Relaxed structures from a DFT study of an O vacancy near the interface of Al2O3 on Si(001)

They can include metastable forms and reference structures, such as a clean host or a free molecule. Learned potentials proposed many of the starting structures, and made any amorphous part.

A periodic cell (Al54H4O92Si104, charge +2), relaxed in r2SCAN:
254
Lattice="10.8885 0 0 0 10.8885 0 0.0498 0.3116 31.9149" pbc="T T T"
O 4.057 7.071 0.087
Si 0.264 5.291 0.511
Si 5.119 5.898 0.542
Si 6.03 10.44 0.492
Si 8.387 2.562 0.557
Si 7.743 8.754 0.628
Si 10.705 0.405 0.679
Si 2.578 3.184 0.674
Si 3.073 8.241 0.696
Si 1.403 6.956 1.793
Si 6.818 6.962 1.831
Si 6.881 1.331 1.852
Si 1.447 1.535 1.931
Si 9.588 4.158 1.86
Si 9.495 9.677 1.885
Si 4.105 4.329 1.986
Si 4.331 9.672 1.983
Si 8.22 5.578 3.148
Si 2.852 0.143 3.215
Si 5.518 2.828 3.15
Si 0.044 8.297 3.163
Si 0.022 2.84 3.303
Si 2.71 5.651 3.308
Si 8.214 0.121 3.352
Si 5.553 8.259 3.361
Si 6.864 4.21 4.53
Si 1.423 9.666 4.534
Si 4.158 1.523 4.591
Si 1.385 4.234 4.635
Si 9.565 6.944 4.555
Si 9.576 1.493 4.67
Si 4.112 6.953 4.66
Si 6.884 9.628 4.704
Si 5.496 5.552 5.933
Si 0.077 0.116 5.95
Si 5.49 0.144 5.981
Si 2.772 2.862 5.958
Si 8.198 2.881 5.963
Si 0.021 5.597 5.965
Si 2.75 8.329 5.966
Si 8.249 8.269 6.008
Si 1.411 1.488 7.324
Si 6.852 1.512 7.334
Si 4.136 4.219 7.31
Si 9.556 4.233 7.332
Si 6.844 6.909 7.327
Si 1.4 6.957 7.325
Si 4.109 9.671 7.335
Si 9.609 9.663 7.328
Si 2.751 0.127 8.7
Si 8.233 0.142 8.674
Si 0.027 2.848 8.677
Si 5.48 2.872 8.68
Si 2.777 5.582 8.664
Si 8.201 5.574 8.704
Si 0.056 8.317 8.694
Si 5.475 8.288 8.676
Si 4.116 1.506 10.016
Si 1.398 4.224 10.011
Si 9.56 6.976 10.028
Si 6.856 9.663 10.011
Si 9.564 1.495 10.085
Si 6.844 4.208 10.06
Si 4.124 6.923 10.064
Si 1.391 9.66 10.085
Si 5.506 0.163 11.341
Si 0.038 5.612 11.345
Si 2.734 2.837 11.364
Si 8.171 2.848 11.447
Si 5.522 5.58 11.432
Si 2.742 8.271 11.423
Si 8.203 8.323 11.404
Si 0.024 0.123 11.466
Si 4.137 4.154 12.695
Si 9.551 4.298 12.699
Si 4.155 9.687 12.657
Si 1.398 1.512 12.79
Si 6.813 1.451 12.821
Si 1.35 6.913 12.792
Si 6.897 6.962 12.805
Si 9.515 9.656 12.838
Si 10.863 2.952 14.041
Si 2.776 5.479 14.016
Si 5.507 8.395 14.049
Si 2.814 10.971 14.058
Si 5.396 2.79 14.153
Si 8.293 5.625 14.196
Si 10.844 8.256 14.193
Si 8.151 11.014 14.253
Si 4.044 7.028 15.214
Si 1.432 4.16 15.428
Si 6.81 4.223 15.387
Si 1.369 9.69 15.381
Si 9.506 1.669 15.466
Si 4.051 1.402 15.593
Si 6.759 9.621 15.66
Si 9.59 6.934 15.773
Si 5.618 5.892 16.436
Si 0.393 0.6 16.474
Si 2.141 2.24 16.645
Si 2.603 8.174 16.64
Si 0.518 5.769 16.842
Si 7.9 2.777 16.87
Si 5.608 0.317 17.045
Si 7.93 8.138 17.079
O 6.907 1.414 17.207
O 1.571 6.997 17.218
O 6.799 6.815 17.337
H 4.972 5.358 17.688
O 3.553 8.78 17.796
H 10.869 0.264 17.858
O 2.267 2.33 18.314
O 0.443 5.002 18.309
O 7.934 3.113 18.496
O 8.195 8.803 18.542
O 5.513 0.324 18.768
Al 6.303 6.136 19.008
Al 7.09 1.481 19.088
Al 1.208 3.602 19.297
O 1.383 10.046 19.264
Al 1.649 0.844 19.383
Al 3.693 8.268 19.437
O 2.637 4.739 19.547
O 5.38 7.521 19.477
O 0.32 2.066 19.647
O 7.9 5.667 19.644
O 8.542 0.637 19.703
O 5.573 4.757 19.795
Al 1.22 6.035 19.782
O 10.676 7.162 20.043
O 2.221 7.502 20.001
Al 8.451 9.723 20.093
Al 7.348 3.957 20.248
Al 0.793 8.776 20.326
O 6.389 2.366 20.392
Al 4.681 11.018 20.43
O 3.038 0.919 20.497
Al 9.052 6.662 20.547
Al 9.755 1.704 20.584
Al 4.02 4.561 20.6
O 0.546 4.595 20.747
O 4.354 9.314 20.695
O 10.051 9.616 20.826
Al 6.015 8.398 20.917
O 8.914 3.223 21.068
O 8.048 8.079 21.087
O 6.725 10.095 21.057
O 4.079 3.149 21.666
O 10.593 0.981 21.949
O 3.424 5.609 22.03
O 5.976 6.995 22.009
O 1.361 9.25 22.019
O 5.01 0.85 22.067
Al 5.77 2.596 22.137
O 6.825 4.193 22.082
O 9.073 5.808 22.106
Al 3.09 1.602 22.159
Al 10.424 4.637 22.18
Al 10.683 10.091 22.458
O 1.721 2.728 22.584
Al 6.67 10.985 22.729
O 7.363 1.714 22.842
Al 8.287 3.221 22.909
Al 2.244 4.46 22.875
Al 4.507 6.711 22.898
Al 8.469 8.286 22.865
O 0.818 5.554 23.115
Al 7.055 5.702 23.16
O 10.156 8.308 23.22
O 10.055 3.264 23.325
O 8.073 9.984 23.327
O 2.507 0.268 23.411
O 4.09 8.381 23.37
Al 2.472 9.257 23.385
Al 0.294 1.85 23.488
O 5.343 2.789 23.99
O 5.391 5.688 24.048
Al 0.26 7.04 24.002
O 7.66 7.228 23.988
O 10.555 10.918 24.106
O 7.968 4.468 24.245
O 3.019 4.147 24.406
O 5.69 10.764 24.36
O 1.625 8.053 24.511
Al 4.739 4.252 24.745
Al 4.83 9.259 24.777
Al 8.996 10.531 24.835
Al 5.127 1.422 25.06
Al 2.188 0.472 25.247
O 1.109 2.031 25.16
O 10.323 6.214 25.339
O 3.265 9.749 25.362
Al 8.929 5.113 25.563
O 3.493 1.643 25.665
Al 7.455 7.716 25.7
Al 2.316 3.213 25.829
O 5.776 8.276 25.827
O 8.51 9.149 25.856
O 8.554 0.881 25.975
Al 2.094 8.523 26.226
O 7.767 6.123 26.438
O 1.217 10.312 26.398
O 4.482 4.313 26.511
O 1.858 4.943 26.493
O 5.879 1.97 26.556
O 9.9 4.23 26.772
O 3.517 7.398 26.838
Al 0.31 5.771 26.942
Al 7.403 1.387 27.135
Al 3.381 5.672 27.119
O 0.86 7.564 27.161
Al 5.199 8.021 27.582
Al 8.217 9.635 27.585
Al 4.719 2.819 27.675
O 2.671 2.865 27.726
Al 0.332 10.853 27.797
O 7.269 8.214 27.883
Al 9.682 2.994 27.98
O 9.913 9.687 28.105
O 7.975 2.656 28.166
Al 7.65 6.509 28.2
O 7.083 10.892 28.175
O 10.582 1.514 28.345
O 5.678 6.433 28.299
O 9.526 6.799 28.45
Al 10.704 8.085 28.51
O 4.72 9.392 28.464
O 4.4 1.311 28.736
O 0.57 5.193 28.681
Al 2.671 1.49 28.936
O 3.325 5.206 28.888
O 1.774 10.882 28.915
O 5.613 3.705 28.965
Al 1.914 4.133 28.974
Al 5.471 10.762 29.138
O 8.001 5.186 29.319
Al 7.299 3.599 29.545
Al 5.008 5.312 29.463
Al 9.86 5.372 29.626
O 9.937 3.505 29.676
O 1.643 2.614 29.929
O 0.629 8.491 29.919
Al 10.826 2.038 30.201
Al 1.413 9.894 30.386
O 5.762 10.975 30.833
O 0.375 0.37 31.021
O 5.55 5.492 31.065
O 7.559 3.118 31.156
O 10.316 6.018 31.157
H 8.217 8.694 31.156
H 3.462 2.892 31.51
O 2.668 9.616 31.485
O 9.803 1.962 31.877
O 1.522 4.55 31.903

A periodic cell (Al54H4O92Si104, charge +1, net moment 1 μB), relaxed in r2SCAN:
254
Lattice="10.8885 0 0 0 10.8885 0 0.0498 0.3116 31.9149" pbc="T T T"
O 1.455 4.234 0.059
O 4.046 7.093 0.104
Si 5.096 5.903 0.544
Si 8.382 2.582 0.568
Si 0.266 5.31 0.564
Si 6.015 10.478 0.57
Si 10.71 0.434 0.699
Si 2.569 3.183 0.728
Si 3.071 8.266 0.723
Si 7.723 8.778 0.663
Si 1.405 6.979 1.83
Si 6.8 6.967 1.845
Si 6.89 1.362 1.898
Si 9.573 4.176 1.888
Si 9.496 9.695 1.899
Si 1.433 1.544 1.985
Si 4.104 4.34 2.015
Si 4.317 9.683 2.036
Si 5.514 2.846 3.191
Si 8.201 5.591 3.178
Si 0.034 8.313 3.194
Si 2.837 0.15 3.265
Si 10.892 2.855 3.341
Si 2.709 5.663 3.34
Si 8.221 0.135 3.382
Si 5.543 8.258 3.394
Si 4.151 1.534 4.628
Si 6.855 4.223 4.572
Si 9.553 6.955 4.583
Si 1.409 9.671 4.58
Si 9.569 1.504 4.713
Si 1.377 4.247 4.666
Si 4.104 6.959 4.703
Si 6.88 9.636 4.727
Si 0.066 0.124 5.993
Si 5.483 0.147 6.013
Si 2.76 2.87 5.993
Si 8.185 2.888 6.004
Si 0.009 5.606 5.997
Si 5.485 5.558 5.977
Si 2.738 8.332 6.007
Si 8.238 8.277 6.04
Si 4.123 4.221 7.348
Si 1.402 1.493 7.363
Si 6.839 1.514 7.373
Si 9.547 4.239 7.37
Si 6.835 6.916 7.364
Si 1.385 6.96 7.365
Si 4.1 9.676 7.371
Si 9.596 9.667 7.366
Si 2.74 0.129 8.738
Si 8.22 0.143 8.714
Si 0.016 2.851 8.715
Si 5.463 2.87 8.718
Si 2.761 5.579 8.703
Si 8.189 5.578 8.741
Si 0.04 8.319 8.733
Si 5.463 8.289 8.713
Si 6.844 9.659 10.05
Si 4.101 1.504 10.059
Si 9.553 1.496 10.122
Si 1.386 4.22 10.053
Si 6.83 4.208 10.094
Si 4.111 6.92 10.099
Si 9.543 6.979 10.068
Si 1.378 9.661 10.122
Si 5.492 0.158 11.374
Si 2.715 2.829 11.406
Si 0.023 5.61 11.375
Si 8.184 8.317 11.443
Si 10.901 0.124 11.501
Si 8.155 2.847 11.477
Si 5.507 5.576 11.466
Si 2.726 8.264 11.45
Si 4.12 4.149 12.729
Si 9.535 4.296 12.725
Si 4.139 9.678 12.681
Si 1.381 1.506 12.838
Si 6.795 1.453 12.85
Si 1.335 6.907 12.821
Si 6.878 6.951 12.846
Si 9.498 9.655 12.869
Si 2.752 5.473 14.035
Si 10.844 2.948 14.055
Si 5.482 8.381 14.069
Si 2.802 10.955 14.072
Si 5.381 2.778 14.178
Si 8.276 5.618 14.214
Si 10.832 8.248 14.205
Si 8.133 11.022 14.271
Si 4.014 7.02 15.238
Si 1.417 4.141 15.444
Si 6.811 4.199 15.401
Si 1.363 9.668 15.395
Si 9.483 1.677 15.483
Si 4.032 1.381 15.605
Si 6.74 9.618 15.66
Si 9.576 6.93 15.778
Si 5.638 5.904 16.399
Si 0.374 0.585 16.455
Si 2.113 2.209 16.623
Si 2.573 8.152 16.657
Si 0.494 5.757 16.835
Si 7.883 2.756 16.872
Si 5.587 0.293 17.041
Si 7.919 8.139 17.061
O 6.878 1.399 17.226
O 6.795 6.825 17.332
O 1.548 6.976 17.267
H 5.003 5.371 17.669
H 10.831 0.231 17.83
O 3.51 8.775 17.819
O 2.251 2.298 18.302
O 0.388 4.98 18.306
O 7.916 3.086 18.509
O 8.181 8.799 18.532
O 5.503 0.274 18.777
Al 6.254 6.1 18.963
Al 7.061 1.448 19.083
Al 1.635 0.807 19.35
Al 1.185 3.568 19.251
O 1.328 10.014 19.262
Al 3.656 8.232 19.445
O 2.613 4.712 19.485
O 5.342 7.49 19.463
O 0.303 2.035 19.639
O 7.856 5.639 19.622
O 8.516 0.618 19.707
Al 1.193 6.006 19.748
O 5.548 4.717 19.783
O 10.64 7.126 20.038
O 2.186 7.469 20.017
Al 8.408 9.711 20.079
Al 7.322 3.927 20.22
Al 0.751 8.745 20.318
O 6.38 2.334 20.394
Al 4.681 10.953 20.444
O 3.023 0.856 20.476
Al 3.982 4.489 20.543
Al 9.007 6.638 20.511
Al 9.736 1.678 20.57
O 0.562 4.556 20.746
O 4.31 9.251 20.742
O 10 9.581 20.827
Al 5.988 8.362 20.9
O 8.927 3.224 21.073
O 7.991 8.047 21.051
O 6.674 10.063 21.078
O 4.059 3.096 21.627
O 10.563 0.951 21.942
O 3.37 5.53 21.974
O 5.934 6.945 21.973
O 1.327 9.236 22.003
O 4.965 0.815 22.074
Al 3.08 1.558 22.129
Al 5.748 2.539 22.123
O 6.808 4.149 22.075
Al 10.356 4.576 22.121
O 9.018 5.779 22.081
Al 10.641 10.064 22.447
O 1.701 2.682 22.575
O 7.348 1.673 22.837
Al 2.173 4.425 22.83
Al 4.462 6.608 22.821
Al 8.415 8.276 22.805
Al 6.593 10.934 22.837
Al 8.253 3.18 22.908
O 0.748 5.515 23.095
Al 7.04 5.665 23.104
O 10.091 8.268 23.169
O 10.021 3.23 23.333
O 8.065 9.947 23.332
O 2.466 0.246 23.395
Al 2.457 9.248 23.358
Al 0.269 1.819 23.465
O 3.953 8.151 23.5
Al 0.185 7.006 23.945
O 7.606 7.202 23.928
O 5.304 2.742 23.968
O 5.372 5.654 24.013
O 10.498 10.904 24.108
O 7.946 4.459 24.255
O 2.975 4.153 24.379
O 5.756 10.761 24.42
O 1.45 8.125 24.459
Al 4.712 4.207 24.683
Al 8.974 10.432 24.84
Al 5.126 1.345 25.05
O 1.085 2.014 25.147
Al 2.186 0.466 25.217
Al 4.388 8.491 25.221
O 10.303 6.214 25.345
O 3.168 9.723 25.353
Al 8.912 5.108 25.566
Al 7.479 7.68 25.602
O 3.48 1.634 25.656
Al 2.295 3.19 25.786
O 8.584 9.015 25.859
O 5.878 8.269 26.072
Al 1.863 8.595 26.134
O 8.552 0.574 26.24
O 3.417 7.363 26.31
O 4.493 4.357 26.449
O 1.148 10.355 26.386
O 5.891 2.008 26.534
O 1.805 4.909 26.501
O 7.801 6.176 26.473
O 9.867 4.242 26.8
Al 3.355 5.715 26.933
Al 0.264 5.791 26.967
Al 7.355 1.388 27.203
O 0.863 7.579 27.196
Al 8.299 9.799 27.504
Al 4.736 2.874 27.632
O 2.737 2.894 27.695
Al 0.346 10.919 27.818
Al 5.703 8.231 27.904
Al 9.676 3.035 28.038
O 7.481 8.347 28.148
O 9.962 9.735 28.13
O 7.971 2.674 28.193
Al 7.782 6.565 28.243
O 7.036 10.919 28.26
O 10.61 1.575 28.371
O 5.82 6.548 28.386
O 9.615 6.787 28.45
Al 10.717 8.138 28.547
O 4.742 9.408 28.621
O 0.586 5.197 28.691
O 3.355 5.343 28.735
O 4.434 1.371 28.753
Al 2.706 1.548 28.937
O 5.618 3.788 28.921
Al 1.978 4.192 28.851
O 1.808 10.937 28.914
Al 5.47 10.842 29.236
O 8.057 5.214 29.347
Al 5.009 5.398 29.413
Al 7.287 3.654 29.562
O 9.948 3.534 29.728
Al 9.915 5.382 29.674
O 1.69 2.705 29.886
O 0.66 8.542 29.944
Al 10.887 2.102 30.23
Al 1.449 9.949 30.399
O 5.722 11.065 30.924
O 0.431 0.439 31.039
O 5.48 5.498 31.049
O 7.547 3.146 31.167
O 10.352 6.059 31.19
H 8.177 8.735 31.181
O 2.688 9.65 31.508
H 3.432 2.871 31.56
O 9.805 1.985 31.893

A periodic cell (Al54H4O92Si104), relaxed in r2SCAN:
254
Lattice="10.8885 0 0 0 10.8885 0 0.0498 0.3116 31.9149" pbc="T T T"
O 1.449 4.237 0.014
O 4.04 7.078 0.098
Si 0.243 5.295 0.531
Si 6.011 10.447 0.511
Si 8.368 2.573 0.569
Si 5.102 5.904 0.553
Si 10.691 0.419 0.697
Si 2.559 3.189 0.702
Si 3.054 8.247 0.713
Si 7.727 8.764 0.654
Si 1.385 6.963 1.815
Si 6.866 1.34 1.87
Si 9.567 4.167 1.882
Si 6.799 6.968 1.853
Si 9.483 9.69 1.907
Si 1.429 1.543 1.961
Si 4.092 4.337 2.006
Si 4.311 9.678 2.004
Si 2.838 0.15 3.246
Si 5.506 2.838 3.178
Si 8.203 5.588 3.178
Si 0.031 8.308 3.192
Si 10.892 2.851 3.332
Si 2.698 5.66 3.333
Si 8.202 0.134 3.377
Si 5.536 8.268 3.386
Si 4.146 1.531 4.623
Si 6.851 4.218 4.564
Si 9.552 6.954 4.586
Si 1.411 9.673 4.571
Si 9.562 1.504 4.704
Si 1.373 4.245 4.665
Si 4.097 6.961 4.693
Si 6.871 9.638 4.731
Si 0.065 0.127 5.986
Si 5.48 0.153 6.017
Si 2.761 2.872 5.992
Si 8.185 2.892 6.003
Si 0.011 5.609 6.001
Si 5.484 5.562 5.969
Si 2.739 8.337 6.006
Si 8.237 8.281 6.04
Si 4.125 4.227 7.348
Si 1.402 1.498 7.363
Si 6.841 1.521 7.378
Si 9.547 4.244 7.373
Si 6.835 6.919 7.364
Si 1.388 6.966 7.37
Si 4.1 9.682 7.377
Si 9.598 9.673 7.367
Si 2.743 0.14 8.742
Si 8.227 0.153 8.718
Si 0.022 2.859 8.718
Si 5.468 2.88 8.723
Si 2.768 5.588 8.706
Si 8.192 5.589 8.744
Si 0.044 8.329 8.737
Si 5.469 8.297 8.717
Si 4.107 1.514 10.067
Si 9.561 1.508 10.129
Si 1.394 4.229 10.058
Si 6.836 4.221 10.099
Si 4.119 6.93 10.104
Si 9.546 6.991 10.073
Si 1.383 9.673 10.129
Si 6.854 9.667 10.055
Si 5.507 0.173 11.376
Si 2.723 2.84 11.411
Si 0.037 5.627 11.373
Si 0.025 0.143 11.509
Si 8.166 2.863 11.477
Si 5.519 5.593 11.47
Si 2.737 8.279 11.45
Si 8.192 8.328 11.451
Si 4.128 4.168 12.73
Si 9.549 4.313 12.725
Si 4.154 9.691 12.684
Si 1.349 6.925 12.824
Si 1.395 1.524 12.854
Si 6.808 1.474 12.853
Si 6.891 6.964 12.863
Si 9.508 9.673 12.876
Si 10.862 2.971 14.046
Si 2.761 5.494 14.028
Si 5.494 8.395 14.074
Si 2.825 10.974 14.066
Si 5.401 2.8 14.175
Si 8.296 5.641 14.212
Si 10.855 8.27 14.2
Si 8.149 0.168 14.272
Si 4.025 7.032 15.242
Si 1.43 4.164 15.441
Si 6.846 4.209 15.394
Si 1.393 9.684 15.392
Si 9.502 1.712 15.483
Si 4.049 1.409 15.598
Si 6.756 9.648 15.654
Si 9.599 6.957 15.774
Si 0.404 0.611 16.436
Si 5.697 5.945 16.363
Si 2.126 2.236 16.601
Si 2.591 8.165 16.65
Si 0.516 5.789 16.826
Si 7.91 2.78 16.86
Si 5.609 0.333 17.014
Si 7.95 8.175 17.046
O 6.914 1.418 17.23
O 6.826 6.87 17.332
O 1.568 7.001 17.3
H 5.07 5.405 17.648
H 10.853 0.252 17.812
O 3.524 8.801 17.815
O 2.267 2.346 18.291
O 0.408 5.017 18.311
O 7.923 3.116 18.51
O 8.214 8.822 18.532
O 5.51 0.329 18.767
Al 6.265 6.112 18.93
Al 7.079 1.482 19.075
Al 1.212 3.61 19.238
Al 1.637 0.852 19.308
O 1.338 10.054 19.288
Al 3.683 8.256 19.433
O 2.639 4.764 19.503
O 5.356 7.49 19.478
O 0.321 2.08 19.641
O 7.868 5.669 19.619
O 8.537 0.651 19.712
Al 1.214 6.049 19.73
O 5.566 4.744 19.791
O 10.661 7.163 20.04
O 2.21 7.511 20.034
Al 8.444 9.736 20.067
Al 7.336 3.959 20.207
Al 0.772 8.771 20.324
O 6.396 2.363 20.398
Al 4.656 11.014 20.393
O 3.014 0.909 20.471
Al 9.024 6.665 20.501
Al 9.755 1.72 20.562
Al 4.005 4.562 20.565
O 4.358 9.308 20.69
O 0.593 4.596 20.757
O 10.02 9.606 20.85
Al 6.021 8.387 20.886
O 8.927 3.25 21.073
O 8.026 8.071 21.065
O 6.73 10.088 21.055
O 4.055 3.149 21.643
O 4.995 0.849 22.043
O 10.561 0.993 21.952
O 3.413 5.606 22.017
O 5.967 7.005 22.013
O 1.333 9.25 22.026
Al 3.071 1.595 22.124
Al 5.753 2.599 22.11
O 6.814 4.193 22.075
Al 10.396 4.635 22.137
O 9.052 5.821 22.079
Al 10.664 10.106 22.452
O 1.71 2.709 22.591
Al 6.658 10.985 22.7
Al 2.209 4.462 22.831
Al 8.462 8.287 22.829
O 7.348 1.716 22.85
Al 8.271 3.227 22.894
Al 4.49 6.713 22.878
O 0.787 5.555 23.112
Al 7.043 5.71 23.125
O 10.137 8.315 23.241
O 10.04 3.28 23.33
O 8.05 9.976 23.333
O 2.506 0.253 23.415
O 4.066 8.376 23.381
Al 2.453 9.252 23.369
Al 0.271 1.861 23.479
O 5.317 2.795 23.972
O 5.376 5.698 24.04
Al 0.246 7.041 23.991
O 7.656 7.229 23.966
O 10.535 10.924 24.108
O 7.953 4.48 24.238
O 5.671 10.767 24.349
O 2.985 4.165 24.384
O 1.612 8.058 24.515
Al 4.709 4.26 24.713
Al 4.815 9.263 24.774
Al 8.978 10.517 24.829
Al 5.112 1.427 25.039
Al 2.178 0.473 25.24
O 1.092 2.031 25.16
O 10.316 6.221 25.345
O 3.265 9.756 25.394
Al 8.918 5.121 25.549
O 3.48 1.653 25.657
Al 7.442 7.714 25.66
Al 2.303 3.218 25.805
O 5.774 8.288 25.831
O 8.494 9.136 25.863
O 8.541 0.85 25.997
Al 2.087 8.53 26.224
O 7.762 6.142 26.434
O 1.202 10.32 26.4
O 5.866 1.968 26.544
O 4.464 4.31 26.49
O 1.847 4.942 26.5
O 9.879 4.235 26.771
O 3.511 7.4 26.837
Al 0.299 5.779 26.938
Al 7.383 1.384 27.136
Al 3.38 5.674 27.108
O 0.853 7.571 27.168
Al 5.198 8.029 27.587
Al 8.196 9.64 27.583
Al 4.702 2.819 27.659
O 2.664 2.865 27.719
Al 0.315 10.862 27.796
O 7.246 8.228 27.928
Al 9.665 3 27.98
O 9.895 9.695 28.102
O 7.958 2.656 28.166
Al 7.64 6.521 28.197
O 7.061 10.896 28.184
O 10.566 1.522 28.349
O 5.663 6.429 28.288
O 9.514 6.808 28.456
Al 10.689 8.097 28.509
O 4.702 9.39 28.48
O 4.387 1.312 28.734
O 0.554 5.197 28.677
Al 2.657 1.497 28.934
Al 1.902 4.137 28.948
O 3.314 5.208 28.878
O 1.757 10.891 28.92
O 5.598 3.707 28.957
Al 5.455 10.762 29.151
O 7.987 5.191 29.312
Al 7.284 3.604 29.544
Al 4.994 5.315 29.461
Al 9.848 5.379 29.63
O 9.919 3.512 29.675
O 1.628 2.628 29.918
O 0.607 8.508 29.921
Al 10.813 2.05 30.21
Al 1.396 9.906 30.397
O 5.743 10.98 30.846
O 0.367 0.387 31.033
O 5.526 5.503 31.065
O 7.548 3.13 31.158
O 10.306 6.016 31.163
H 8.198 8.708 31.179
H 3.43 2.892 31.529
O 2.651 9.614 31.49
O 9.788 1.974 31.883
